Relaxed point defects in Mg3BN3 (P63/mmc)

Each is one defect in a periodic cell, named by the atoms that it adds and removes. Nearby atoms may have rearranged, and its site needn't be the most stable one. Unless it was free, the lattice is the bulk crystal's, which may come from another functional.

One N vacancy (B18Mg54N53, charge +2, atomic moments summing to 0.3 μB), loosely relaxed in r2SCAN:
125
Lattice="10.6046 0 0 5.3023 9.1839 0 0 0 16.0049" pbc="T T T"
B 1.781 3.069 0.039
B 5.302 3.06 0
B 3.535 6.122 0.015
B 7.071 6.124 0.009
B 5.303 9.168 0.02
B 8.841 9.179 0.008
B 8.825 3.069 0.063
N 5.3 3.055 1.346
N 10.605 6.129 1.333
N 12.37 9.178 1.342
N 0 0 1.373
N 1.766 3.06 1.394
N 8.84 3.059 1.418
N 7.073 6.124 1.354
N 14.137 6.122 1.361
N 8.841 9.177 1.353
Mg 10.611 2.031 1.719
Mg 3.563 2.013 1.943
Mg 7.033 2.007 1.942
Mg 5.305 5.097 1.949
Mg 12.356 5.141 1.943
Mg 8.852 5.151 1.942
Mg 7.097 8.156 1.944
Mg 10.61 8.159 1.95
Mg 14.111 8.158 1.945
N 3.55 2.019 4.001
N 7.062 2.015 4
Mg 5.306 3.066 4.009
Mg 1.965 3.174 4.014
Mg 8.638 3.181 3.971
N 5.299 5.099 4.001
N 8.851 5.132 4
N 12.362 5.124 4.002
Mg 3.541 6.122 3.985
Mg 7.059 6.114 4
Mg 10.608 6.145 4.011
N 7.102 8.158 4.002
N 10.603 8.162 4
N 14.114 8.168 4.002
Mg 8.858 9.173 3.981
Mg 12.349 9.17 3.997
Mg 5.308 8.948 4.058
Mg 3.567 2.001 6.06
Mg 7.046 2.012 6.057
Mg 5.301 5.105 6.053
Mg 8.846 5.135 6.058
Mg 12.363 5.147 6.06
Mg 7.128 8.147 6.06
Mg 14.085 8.143 6.06
Mg 10.604 8.168 6.05
Mg 10.6 2.05 6.281
N 0 0 6.568
N 1.767 3.06 6.596
N 5.302 3.056 6.644
N 8.837 3.06 6.616
N 7.074 6.122 6.651
N 10.602 6.129 6.653
N 14.135 6.121 6.659
N 8.846 9.178 6.673
N 12.365 9.181 6.663
B 5.303 9.166 7.924
B 1.783 3.069 7.952
B 5.303 3.06 7.989
B 8.823 3.069 7.971
B 3.534 6.121 8.005
B 7.072 6.122 7.997
B 10.604 6.129 7.998
B 8.844 9.18 8.018
B 12.368 9.183 8.008
N 7.073 0.002 9.343
N 1.771 3.063 9.284
N 5.303 3.063 9.326
N 8.836 3.063 9.304
N 3.537 6.122 9.341
N 7.071 6.124 9.333
N 10.606 6.123 9.333
N 5.304 9.182 9.257
N 3.536 0.001 9.353
Mg 1.764 1.017 9.96
Mg 5.306 1.026 9.973
Mg 8.84 1.01 9.961
Mg 3.541 4.08 9.965
Mg 7.059 4.085 9.966
Mg 10.609 4.091 9.962
Mg 5.305 7.145 9.962
Mg 8.84 7.138 9.973
Mg 12.368 7.143 9.972
Mg 0 0 12.03
Mg 3.537 0 11.987
N 1.761 1.021 12
N 5.302 1.021 12.004
N 8.842 1.023 12.002
Mg 1.768 3.06 12.007
Mg 5.302 3.059 12.013
Mg 8.839 3.062 11.986
N 3.53 4.08 12.003
N 7.073 4.077 12.004
N 10.605 4.075 12.003
Mg 7.072 6.122 12.003
Mg 10.604 6.124 12.013
Mg 14.139 6.124 11.988
N 5.303 7.146 12
N 8.834 7.141 12.003
N 12.372 7.141 12.003
Mg 12.372 9.183 12.001
Mg 1.781 1.018 14.041
Mg 5.3 1.016 14.034
Mg 8.827 1.025 14.042
Mg 3.539 4.089 14.04
Mg 7.07 4.084 14.042
Mg 10.6 4.083 14.043
Mg 5.3 7.128 14.038
Mg 8.834 7.147 14.033
Mg 12.378 7.142 14.033
N 3.536 0 14.677
N 7.072 0.001 14.666
N 1.771 3.064 14.711
N 5.304 3.063 14.668
N 8.836 3.063 14.735
N 3.537 6.122 14.683
N 7.071 6.123 14.677
N 10.606 6.123 14.658
N 5.303 9.182 14.691
B 10.606 6.128 15.993
B 12.371 9.18 16.002

One Mg vacancy (B18Mg53N54, charge -1, atomic moments summing to 0.7 μB), loosely relaxed in r2SCAN:
125
Lattice="10.6046 0 0 5.3023 9.1839 0 0 0 16.0049" pbc="T T T"
B 1.802 3.085 0.098
B 8.803 3.098 0.103
B 5.313 9.135 0.104
N 5.305 3.057 1.309
N 7.063 6.12 1.288
N 14.14 6.126 1.305
N 10.608 6.165 1.294
N 8.874 9.168 1.295
N 12.358 9.178 1.295
N 1.935 3.163 1.413
N 8.667 3.185 1.417
N 5.32 8.97 1.417
Mg 3.582 2.019 1.914
Mg 7.039 2.028 1.922
Mg 5.306 5.104 1.947
Mg 8.826 5.182 1.917
Mg 12.378 5.163 1.913
Mg 7.13 8.118 1.919
Mg 14.108 8.139 1.922
Mg 10.619 8.174 1.958
Mg 0.041 0.047 3.622
Mg 12.276 3.019 3.58
Mg 8.914 3.077 3.614
Mg 7.087 0.004 4.03
N 3.492 2.038 3.962
N 7.109 2.046 3.969
Mg 5.298 3.06 4.017
N 5.299 5.103 3.986
N 8.851 5.109 3.961
N 12.348 5.073 3.959
Mg 7.076 6.122 4.023
Mg 10.602 6.13 4.022
Mg 14.129 6.119 4.011
N 7.078 8.165 3.963
N 10.618 8.178 3.994
N 14.163 8.185 3.967
Mg 8.833 9.177 4.018
N 10.562 2.003 4.213
Mg 3.447 2.079 5.995
Mg 7.149 2.089 6.002
Mg 8.841 5.024 5.992
Mg 12.361 5.01 5.992
Mg 5.3 5.102 6.018
Mg 7.002 8.205 5.994
Mg 10.61 8.167 6.031
Mg 14.219 8.204 5.999
Mg 10.581 2.023 6.21
N 3.516 0.013 6.616
N 7.096 0.016 6.613
N 5.294 3.051 6.599
N 7.07 6.122 6.606
N 10.606 6.101 6.617
N 14.127 6.118 6.603
N 8.821 3.073 6.822
N 12.363 3.057 6.804
N 5.304 9.159 6.825
B 5.298 3.055 7.941
B 7.071 6.124 7.948
B 14.131 6.122 7.945
B 3.524 0.009 7.957
B 7.086 0.011 7.954
B 10.605 6.11 7.958
B 1.773 3.066 8.139
B 8.818 3.076 8.155
B 5.304 9.159 8.158
N 3.537 0.002 9.299
N 7.07 0.003 9.296
N 5.302 3.063 9.284
N 7.07 6.125 9.29
N 10.605 6.127 9.3
N 14.138 6.124 9.288
N 1.773 3.067 9.478
N 8.831 3.069 9.494
N 5.304 9.177 9.497
Mg 1.807 1.001 10.008
Mg 5.303 1.021 9.969
Mg 8.798 1 10.01
Mg 3.574 4.106 9.986
Mg 7.026 4.109 9.99
Mg 10.606 4.128 10.008
Mg 5.302 7.094 9.99
Mg 8.835 7.144 9.97
Mg 12.371 7.146 9.969
Mg 10.605 0.004 11.942
Mg 8.839 3.062 11.939
Mg 12.37 3.062 11.948
N 1.772 1.019 12.035
N 5.302 1.026 12.011
N 8.831 1.019 12.037
N 3.536 4.083 12.022
N 7.065 4.082 12.024
N 10.604 4.088 12.034
N 5.3 7.141 12.023
N 8.833 7.142 12.011
N 12.375 7.142 12.011
Mg 3.535 0.002 12.081
Mg 7.071 0.003 12.089
Mg 5.302 3.07 12.091
Mg 3.54 6.121 12.086
Mg 7.063 6.121 12.099
Mg 10.605 6.124 12.085
Mg 8.835 7.144 14.049
Mg 5.302 1.026 14.051
Mg 1.713 1.052 14.079
Mg 8.896 1.056 14.081
Mg 10.604 4.022 14.078
Mg 3.487 4.055 14.067
Mg 7.121 4.051 14.066
Mg 12.375 7.143 14.05
Mg 5.299 7.206 14.065
N 3.536 0.003 14.623
N 7.072 0.004 14.623
N 5.304 3.063 14.637
N 3.536 6.126 14.632
N 7.069 6.125 14.617
N 10.606 6.126 14.623
N 12.36 3.057 14.749
N 10.608 0.018 14.754
N 8.853 3.059 14.753
B 7.065 -0.001 15.963
B 5.305 3.062 15.978
B 3.537 6.126 15.974
B 7.064 6.122 15.958
B 10.606 6.144 15.962
B 8.855 9.178 15.963

One interstitial N atom (B18Mg54N55, charge +1, atomic moments summing to 1.3 μB), relaxed in r2SCAN:
127
Lattice="10.6046 0 0 5.3023 9.1839 0 0 0 16.0049" pbc="T T T"
B 1.817 3.101 0.029
B 7.063 6.13 0.027
B 12.378 9.179 0.028
B 8.795 3.097 0.101
B 3.542 6.13 0.095
B 8.834 9.18 0.095
N 5.301 9.111 1.122
N 5.299 3.054 1.217
N 10.602 6.146 1.201
N 1.795 3.098 1.373
N 8.816 3.09 1.445
N 7.06 6.129 1.369
N 14.142 6.131 1.437
N 8.83 9.18 1.438
N 12.377 9.18 1.371
Mg 10.625 1.952 1.521
Mg 6.973 2.025 1.946
Mg 3.606 2.062 1.945
Mg 8.88 5.22 1.941
Mg 12.308 5.181 1.938
Mg 5.32 5.039 1.959
Mg 10.626 8.112 1.962
Mg 7.005 8.175 1.959
Mg 14.184 8.21 1.958
N 10.69 1.741 3.475
Mg 1.852 3.117 3.816
Mg 8.709 3.149 3.758
Mg 3.534 6.11 3.862
Mg 8.843 9.177 3.865
N 3.519 2.034 3.999
N 7.07 2.036 3.993
N 5.299 5.095 3.998
N 8.837 5.126 3.984
N 12.362 5.106 3.984
Mg 7.061 6.113 3.957
N 7.09 8.146 4.012
N 14.123 8.15 4.009
N 10.606 8.168 4.001
Mg 12.366 9.18 3.961
Mg 5.293 3.057 4.189
Mg 10.603 6.134 4.19
Mg 5.305 8.988 4.263
N 10.532 2.405 4.555
Mg 7.138 2.029 6.047
Mg 8.79 5.042 6.038
Mg 12.43 5.052 6.04
Mg 5.282 5.16 6.039
Mg 10.589 8.228 6.042
Mg 3.473 2 6.052
Mg 7.19 8.116 6.056
Mg 14.038 8.088 6.055
Mg 10.59 2.138 6.5
N 5.297 3.053 6.519
N 10.603 6.107 6.519
N 5.304 9.163 6.519
N 7.063 0.005 6.69
N 7.071 6.11 6.686
N 14.127 6.108 6.744
N 3.543 0.001 6.755
N 1.816 3.077 6.838
N 8.777 3.091 6.87
B 5.303 3.058 7.86
B 10.606 6.113 7.861
B 5.305 9.131 7.863
B 7.068 0.005 8.032
B 7.074 6.11 8.028
B 3.543 0.001 8.097
B 3.529 6.11 8.086
B 1.824 3.088 8.177
B 8.778 3.095 8.207
N 5.309 3.062 9.199
N 10.608 6.121 9.199
N 5.305 9.177 9.197
N 3.542 0 9.434
N 7.074 0.003 9.37
N 3.537 6.119 9.424
N 7.076 6.118 9.367
N 1.779 3.068 9.509
N 8.833 3.068 9.538
Mg 1.712 0.979 9.987
Mg 8.88 0.957 9.986
Mg 5.326 1.087 9.971
Mg 3.619 4.047 9.994
Mg 6.983 4.077 9.995
Mg 10.618 4.172 10.007
Mg 8.886 7.092 9.966
Mg 12.31 7.128 9.964
Mg 5.324 7.188 9.962
Mg 8.835 3.062 11.848
Mg 1.776 3.063 11.902
Mg 14.138 6.125 11.862
Mg 8.846 9.18 11.862
N 1.775 1.012 12.001
N 5.304 1.02 12.004
N 8.835 1.014 12.002
N 3.549 4.087 12.013
N 7.063 4.084 12.016
N 10.604 4.088 12.02
Mg 7.076 6.124 11.952
N 5.303 7.134 11.983
N 8.841 7.141 11.998
N 12.372 7.141 11.997
Mg 12.371 9.181 11.954
Mg 5.306 3.057 12.198
Mg 10.607 6.128 12.191
Mg 5.306 9.177 12.191
Mg 1.849 1.045 14.013
Mg 5.288 0.95 14.036
Mg 8.782 1.07 14.017
Mg 10.596 4.02 14.03
Mg 3.493 4.134 14.029
Mg 7.132 4.107 14.035
Mg 5.287 7.05 14.006
Mg 8.787 7.193 14.029
Mg 12.446 7.162 14.028
N 5.306 3.059 14.544
N 10.609 6.128 14.529
N 5.307 9.17 14.459
N 7.076 0 14.696
N 1.778 3.064 14.701
N 7.071 6.126 14.694
N 3.537 0.001 14.763
N 8.84 3.063 14.773
N 3.541 6.124 14.762
B 5.305 9.11 15.789
B 5.302 3.057 15.88
B 10.606 6.14 15.864

One interstitial N atom (B18Mg54N55, charge +3), loosely relaxed in r2SCAN:
127
Lattice="10.6046 0 0 5.3023 9.1839 0 0 0 16.0049" pbc="T T T"
B 10.617 6.133 0.045
B 3.549 0.005 0.057
B 5.286 3.061 0.064
B 3.53 6.106 0.081
B 8.777 3.082 0.152
B 5.291 9.12 0.154
N 1.776 3.066 1.166
N 7.081 6.126 1.184
N 12.339 9.164 1.17
N 3.552 0.008 1.403
N 5.28 3.058 1.41
N 3.525 6.102 1.427
N 10.621 6.135 1.391
N 8.792 3.062 1.505
N 5.28 9.144 1.507
Mg 10.657 2.072 1.577
Mg 6.964 1.897 1.921
Mg 3.474 2.065 1.942
Mg 12.355 5.038 1.942
Mg 5.375 5.134 1.943
Mg 8.81 5.239 1.921
Mg 7.17 8.068 1.923
Mg 13.962 8.146 1.923
Mg 10.659 8.193 1.952
N 10.807 2.17 3.706
Mg 8.495 3.251 3.685
Mg 5.295 8.788 3.692
Mg 5.276 3.073 3.899
Mg 3.54 6.084 3.874
Mg 10.604 6.149 3.909
Mg 8.857 9.172 3.891
N 3.544 2.015 4.005
N 7.023 2.007 3.991
N 5.314 5.102 3.996
N 8.85 5.141 3.989
N 12.354 5.127 4.006
N 14.084 8.13 3.992
N 7.109 8.153 3.989
N 10.604 8.165 4.002
Mg 7.073 6.122 4.221
Mg 12.341 9.164 4.24
Mg 2.017 3.207 4.309
N 9.994 1.681 4.437
Mg 3.641 1.942 6.071
Mg 7.071 2.116 6.064
Mg 5.243 5.069 6.051
Mg 8.9 5.069 6.056
Mg 12.348 5.244 6.073
Mg 10.535 8.127 6.056
Mg 14.204 8.117 6.066
Mg 7.078 8.233 6.056
N 7.084 0.007 6.507
Mg 10.489 1.97 6.499
N 12.335 3.038 6.477
N 7.071 6.122 6.506
N 5.295 3.056 6.716
N 3.53 6.115 6.732
N 10.589 6.131 6.732
N 8.836 9.166 6.747
N 8.795 3.094 6.831
N 5.31 9.123 6.829
B 1.785 3.07 7.826
B 7.069 6.121 7.849
B 7.079 0.004 7.851
B 5.301 3.061 8.06
B 3.537 6.118 8.076
B 10.595 6.126 8.075
B 8.835 9.173 8.09
B 8.789 3.095 8.175
B 5.309 9.12 8.172
N 7.073 0.001 9.187
N 1.771 3.062 9.159
N 7.067 6.12 9.187
N 3.533 0 9.427
N 5.303 3.063 9.399
N 3.54 6.119 9.415
N 10.604 6.12 9.413
N 8.83 3.063 9.507
N 5.302 9.174 9.505
Mg 5.365 0.985 9.954
Mg 8.754 0.969 9.994
Mg 1.784 1.096 9.977
Mg 3.482 4.043 9.952
Mg 10.682 4.062 9.974
Mg 7.04 4.169 9.979
Mg 5.369 7.074 9.981
Mg 8.772 7.1 9.96
Mg 12.368 7.213 9.954
Mg 8.83 3.062 11.844
Mg 5.301 9.174 11.849
Mg 5.296 3.054 11.894
Mg 10.603 6.123 11.896
Mg 14.131 6.116 11.875
Mg 8.838 9.177 11.879
N 1.767 1.018 12.01
N 5.306 1.019 11.991
N 8.843 1.022 12.028
N 3.531 4.076 11.989
N 7.063 4.081 12.014
N 10.603 4.08 12.009
N 5.299 7.135 12.015
N 8.835 7.139 11.997
N 12.374 7.145 11.991
Mg 12.367 3.056 12.221
Mg 7.067 6.119 12.221
Mg 12.37 9.181 12.213
Mg 1.765 0.927 14.042
Mg 5.231 1.06 14.027
Mg 7.067 4.001 14.047
Mg 3.61 4.128 14.026
Mg 10.524 4.121 14.042
Mg 12.38 7.058 14.028
Mg 5.23 7.175 14.049
Mg 8.904 7.184 14.031
Mg 8.902 1.056 14.058
N 1.772 3.063 14.494
N 7.071 6.122 14.511
N 12.369 9.18 14.5
N 3.537 -0.001 14.727
N 5.299 3.06 14.733
N 3.535 6.119 14.75
N 10.607 6.124 14.715
N 8.83 3.064 14.826
N 5.303 9.173 14.828
B 1.796 3.077 15.825
B 7.075 6.123 15.845
B 12.351 9.171 15.832

One interstitial N atom (B18Mg54N55, charge -1), relaxed in r2SCAN:
127
Lattice="10.6046 0 0 5.3023 9.1839 0 0 0 16.0049" pbc="T T T"
B 7.074 6.11 0.026
B 5.345 3.049 0.135
B 10.604 6.102 0.13
B 15.871 9.128 0.141
N 2.475 3.642 0.926
N 1.553 2.204 0.961
N 3.603 6.237 1.24
N 8.81 3.042 1.253
N 8.916 9.094 1.263
N 12.383 9.163 1.331
N 7.082 6.11 1.365
N 5.41 3.033 1.47
N 10.609 6.103 1.47
N 15.847 9.081 1.477
Mg 3.452 2.013 1.857
Mg 5.25 5.137 1.942
Mg 7.127 8.183 1.942
Mg 7.143 1.997 1.983
Mg 10.467 1.978 1.971
Mg 8.813 5.023 1.967
Mg 12.501 5.231 1.962
Mg 14.094 8.123 2.004
Mg 10.619 8.19 1.979
Mg 5.293 3.038 3.773
Mg 10.595 6.101 3.844
N 3.52 2.034 3.947
Mg 7.063 6.113 3.929
Mg 5.305 9.149 3.859
N 7.065 2.02 4.023
N 10.58 2.019 4.005
Mg 12.354 3.046 4.027
N 5.301 5.085 3.99
N 8.83 5.088 4.007
N 12.373 5.1 3.995
N 10.61 8.142 4.016
N 7.078 8.152 3.992
N 14.133 8.153 4.041
Mg 8.843 9.18 4.058
Mg 12.367 9.169 4.071
Mg 8.821 3.05 4.162
Mg 3.547 6.112 4.17
Mg 6.99 2.039 6.048
Mg 10.616 1.964 6.035
Mg 3.573 2.07 5.99
Mg 5.347 5.023 6.022
Mg 8.846 5.15 6.04
Mg 12.303 5.097 6.028
Mg 7.031 8.145 6.024
Mg 10.603 8.095 6.044
Mg 14.172 8.197 6.063
N 1.761 3.042 6.594
N 8.825 3.049 6.574
N 3.534 6.095 6.564
N 8.832 9.179 6.579
N 7.062 6.11 6.686
N 12.358 9.167 6.659
N 5.286 3.044 6.779
N 10.593 6.103 6.778
N 5.311 9.164 6.779
B 3.53 0.001 7.919
B 1.766 3.043 7.935
B 8.829 3.048 7.915
B 3.53 6.098 7.905
B 7.062 6.112 8.026
B 12.359 9.172 7.999
B 5.287 3.045 8.119
B 10.598 6.108 8.119
B 5.305 9.169 8.12
N 14.128 6.109 9.244
N 1.764 3.048 9.272
N 8.833 3.045 9.253
N 8.834 9.182 9.258
N 12.365 9.175 9.339
N 7.064 6.113 9.366
N 5.296 3.047 9.458
N 10.603 6.116 9.458
N 15.899 9.174 9.458
Mg 1.825 1.048 9.999
Mg 5.272 0.957 9.998
Mg 8.793 1.054 9.989
Mg 10.604 3.993 9.989
Mg 3.463 4.103 10
Mg 7.121 4.067 9.988
Mg 5.26 7.073 9.987
Mg 12.429 7.141 9.989
Mg 8.8 7.194 9.99
Mg 5.29 3.06 11.884
Mg 10.596 6.106 11.861
Mg 5.303 9.172 11.864
N 1.76 0.987 12.015
N 5.295 1.013 12.03
N 8.831 1.005 12.021
N 3.539 4.077 12.018
N 7.063 4.07 12.021
N 10.582 4.075 12.003
Mg 7.065 6.113 12.014
N 5.295 7.131 12.018
N 8.833 7.131 12.022
N 12.364 7.131 12.021
Mg 12.364 9.174 12.07
Mg 1.763 3.045 12.225
Mg 8.832 3.052 12.165
Mg 3.531 6.105 12.184
Mg 8.825 9.175 12.185
Mg 1.679 0.996 14.084
Mg 8.878 0.959 14.061
Mg 5.31 1.074 14.069
Mg 3.549 4.032 14.089
Mg 7.002 4.071 14.059
Mg 10.62 4.121 14.051
Mg 8.86 7.08 14.06
Mg 12.302 7.115 14.059
Mg 5.327 7.183 14.056
N 12.343 3.051 14.419
N 8.821 3.051 14.58
N 14.135 6.13 14.572
N 8.833 9.165 14.591
N 7.066 6.111 14.689
N 12.364 9.172 14.657
N 5.308 3.056 14.797
N 10.59 6.114 14.796
N 15.883 9.149 14.805
B 1.867 2.991 15.806
B 8.824 3.044 15.919
B 14.163 6.173 15.913
B 8.868 9.133 15.933
B 12.375 9.166 15.997

One interstitial N atom (B18Mg54N55, charge -3), loosely relaxed in r2SCAN:
127
Lattice="10.6046 0 0 5.3023 9.1839 0 0 0 16.0049" pbc="T T T"
B 0.425 0.246 0.011
B 1.771 2.564 0.009
B 5.312 3.067 0.024
B 8.832 3.066 0.019
B 7.072 6.116 0.028
N 1.768 1.015 0.1
N 7.073 0.001 1.334
N 12.381 3.162 1.332
N 3.539 6.118 1.328
N 10.608 6.12 1.333
N 8.944 9.132 1.31
N 15.809 9.128 1.333
N 5.319 3.068 1.363
N 8.831 3.067 1.358
N 7.075 6.113 1.367
Mg 3.462 1.987 1.88
Mg 7.077 2.022 1.933
Mg 10.692 1.992 1.878
Mg 5.288 5.114 1.932
Mg 8.861 5.11 1.932
Mg 12.377 5.084 1.883
Mg 10.595 8.17 1.886
Mg 14.151 8.165 1.884
Mg 7.08 8.276 1.874
Mg 1.771 3.067 3.803
Mg 8.851 9.179 3.831
Mg 15.902 9.178 3.808
Mg 5.292 3.053 3.884
Mg 8.856 3.052 3.888
Mg 7.072 6.145 3.867
Mg 10.616 6.125 3.937
Mg 14.132 6.126 3.94
Mg 12.375 9.172 3.93
N 3.539 2.04 3.959
N 7.075 2.04 3.973
N 10.61 2.039 3.958
N 5.307 5.105 3.972
N 8.84 5.104 3.972
N 12.375 5.111 3.968
N 7.076 8.17 3.956
N 10.619 8.156 3.97
N 14.135 8.158 3.97
Mg 3.525 2.037 5.982
Mg 7.072 2.049 6.008
Mg 10.626 2.03 5.982
Mg 5.318 5.1 6.006
Mg 8.83 5.101 6.007
Mg 12.375 5.078 5.999
Mg 7.07 8.179 5.98
Mg 10.596 8.171 6.002
Mg 14.162 8.175 6
N 3.533 0.002 6.649
N 0.008 0.002 6.661
N 7.074 0.003 6.662
N 1.772 3.053 6.661
N 5.302 3.06 6.674
N 8.843 3.059 6.67
N 3.541 6.119 6.657
N 7.073 6.127 6.677
N 10.605 6.118 6.66
B -0.001 -0.001 7.999
B 3.536 0 7.987
B 7.071 0.001 8.004
B 1.769 3.061 8
B 5.298 3.06 8.015
B 8.844 3.059 8.011
B 3.536 6.122 7.998
B 7.071 6.13 8.018
B 10.604 6.121 8.002
N 3.537 0 9.325
N 12.372 3.067 9.337
N 10.604 6.124 9.342
N 14.135 6.125 9.339
N 12.37 9.182 9.344
N 15.899 9.182 9.337
N 5.297 3.061 9.356
N 8.84 3.06 9.352
N 7.068 6.128 9.359
Mg 1.766 1.017 10.012
Mg 5.283 1.007 10.017
Mg 8.848 1.01 10.019
Mg 3.516 4.079 10.018
Mg 7.069 4.08 10.005
Mg 10.619 4.076 10.017
Mg 12.369 7.141 10.007
Mg 5.293 7.16 10.019
Mg 8.84 7.166 10.017
N 1.76 1.018 12.009
N 5.3 1.023 12.049
N 7.069 4.085 12.041
N 10.599 4.083 12.05
N 8.835 7.14 12.05
N 12.371 7.144 12.042
Mg 7.065 0.015 12.114
N 8.829 1.022 12.051
Mg 5.297 3.059 12.099
Mg 8.842 3.057 12.102
N 3.536 4.079 12.05
Mg 3.542 6.113 12.128
Mg 7.068 6.135 12.085
Mg 10.594 6.118 12.124
N 5.296 7.135 12.051
Mg 0.007 0.004 12.194
Mg 3.518 0.009 12.212
Mg 1.765 3.045 12.187
Mg 1.758 1.023 14.078
Mg 5.253 0.983 14.127
Mg 8.883 0.978 14.129
Mg 3.472 4.056 14.129
Mg 7.067 4.084 14.081
Mg 10.665 4.057 14.128
Mg 12.367 7.144 14.083
Mg 5.292 7.207 14.13
Mg 8.842 7.204 14.129
N 8.867 9.169 14.636
N 5.312 3.07 14.689
N 8.825 3.069 14.684
N 12.371 3.099 14.657
N 7.068 6.11 14.694
N 10.603 6.124 14.663
N 14.134 6.124 14.658
N 12.368 9.182 14.664
N 15.869 9.165 14.66
B 7.069 0 16.002
B 3.111 0.249 15.998
B 3.535 6.121 15.996
B 10.605 6.122 16.001

One interstitial N atom (B18Mg54N55, charge -2, atomic moments summing to 0.8 μB), loosely relaxed in r2SCAN:
127
Lattice="10.6046 0 0 5.3023 9.1839 0 0 0 16.0049" pbc="T T T"
B 7.07 0.005 0.003
B 0.417 0.241 0.015
B 1.769 2.58 0.016
B 5.307 3.064 0.009
B 8.834 3.064 -0.001
B 7.071 6.118 0.015
N 1.77 1.021 0.061
N 7.072 0.005 1.342
N 5.317 3.066 1.349
N 8.829 3.066 1.339
N 3.543 6.117 1.326
N 10.602 6.116 1.336
N 8.874 9.162 1.332
N 12.376 3.091 1.357
N 7.073 6.108 1.355
N 15.881 9.164 1.355
Mg 3.521 2.018 1.947
Mg 7.077 2.039 1.944
Mg 10.625 2.029 1.947
Mg 5.297 5.104 1.944
Mg 8.847 5.099 1.944
Mg 12.379 5.065 1.891
Mg 7.082 8.193 1.946
Mg 10.573 8.181 1.894
Mg 14.177 8.177 1.891
Mg 0.006 -0.001 3.879
Mg 1.77 3.056 3.866
Mg 7.072 6.126 3.935
Mg 10.615 6.125 3.933
Mg 14.134 6.124 3.946
Mg 8.84 9.182 3.909
Mg 12.378 9.175 3.921
N 3.546 2.043 3.994
N 7.073 2.041 3.984
N 10.602 2.044 3.994
Mg 5.301 3.058 3.95
Mg 8.844 3.057 3.967
N 5.306 5.102 3.983
N 8.841 5.102 3.984
N 12.376 5.103 3.967
N 7.075 8.155 3.994
N 10.614 8.162 3.968
N 14.142 8.16 3.967
Mg 3.524 2.039 6.014
Mg 7.071 2.031 6.02
Mg 10.626 2.03 6.014
Mg 5.305 5.104 6.02
Mg 8.844 5.109 6.021
Mg 12.374 5.087 6.003
Mg 7.067 8.174 6.014
Mg 10.607 8.164 6.005
Mg 14.152 8.173 6.004
N 1.77 3.061 6.675
N 5.304 3.059 6.667
N 8.841 3.059 6.657
N 3.535 6.123 6.654
N 7.072 6.122 6.672
N 10.611 6.121 6.665
N 5.303 9.181 6.674
N 8.843 9.18 6.654
N 12.376 9.178 6.669
B 5.303 3.061 8.008
B 8.839 3.061 7.998
B 12.373 3.074 8.014
B 7.071 6.124 8.013
B 10.609 6.124 8.006
B 14.136 6.125 7.995
B 8.849 9.177 7.993
B 12.373 9.179 8.01
B 15.897 9.177 8.013
N 5.302 3.063 9.348
N 8.835 3.064 9.338
N 10.605 6.126 9.346
N 14.136 6.126 9.335
N 8.848 9.178 9.332
N 12.371 3.079 9.353
N 7.069 6.124 9.354
N 12.369 9.182 9.35
N 15.892 9.178 9.351
Mg 1.77 1.018 9.953
Mg 5.295 1.018 10.004
Mg 8.832 1.025 10.003
Mg 3.535 4.09 10.003
Mg 7.071 4.079 10.001
Mg 10.597 4.085 10.004
Mg 5.293 7.14 10.003
Mg 12.373 7.14 10.005
Mg 8.84 7.15 10.004
N 1.764 1.023 11.948
N 5.301 1.02 12.039
N 8.833 1.019 12.038
N 3.535 4.082 12.038
N 7.067 4.083 12.039
N 10.599 4.085 12.039
N 5.298 7.141 12.038
N 8.836 7.141 12.039
N 12.372 7.144 12.04
Mg 0.004 0.003 12.084
Mg 3.525 0.005 12.114
Mg 7.068 0.009 12.086
Mg 5.296 3.058 12.081
Mg 8.841 3.058 12.095
Mg 12.37 3.059 12.07
Mg 3.541 6.118 12.114
Mg 7.068 6.132 12.067
Mg 10.598 6.122 12.098
Mg 1.754 1.028 13.965
Mg 5.252 0.984 14.107
Mg 8.886 0.978 14.106
Mg 3.472 4.052 14.105
Mg 7.065 4.087 14.076
Mg 10.665 4.057 14.105
Mg 12.367 7.147 14.078
Mg 5.298 7.212 14.106
Mg 8.84 7.204 14.107
N 3.533 0.002 14.648
N 7.067 0.002 14.67
N 10.599 0.001 14.671
N 5.305 3.066 14.675
N 8.832 3.065 14.665
N 12.369 3.07 14.673
N 7.068 6.121 14.681
N 10.602 6.125 14.664
N 14.139 6.124 14.654
B 3.12 0.241 16.001
B 3.54 6.12 15.992
B 10.601 6.12 16.003
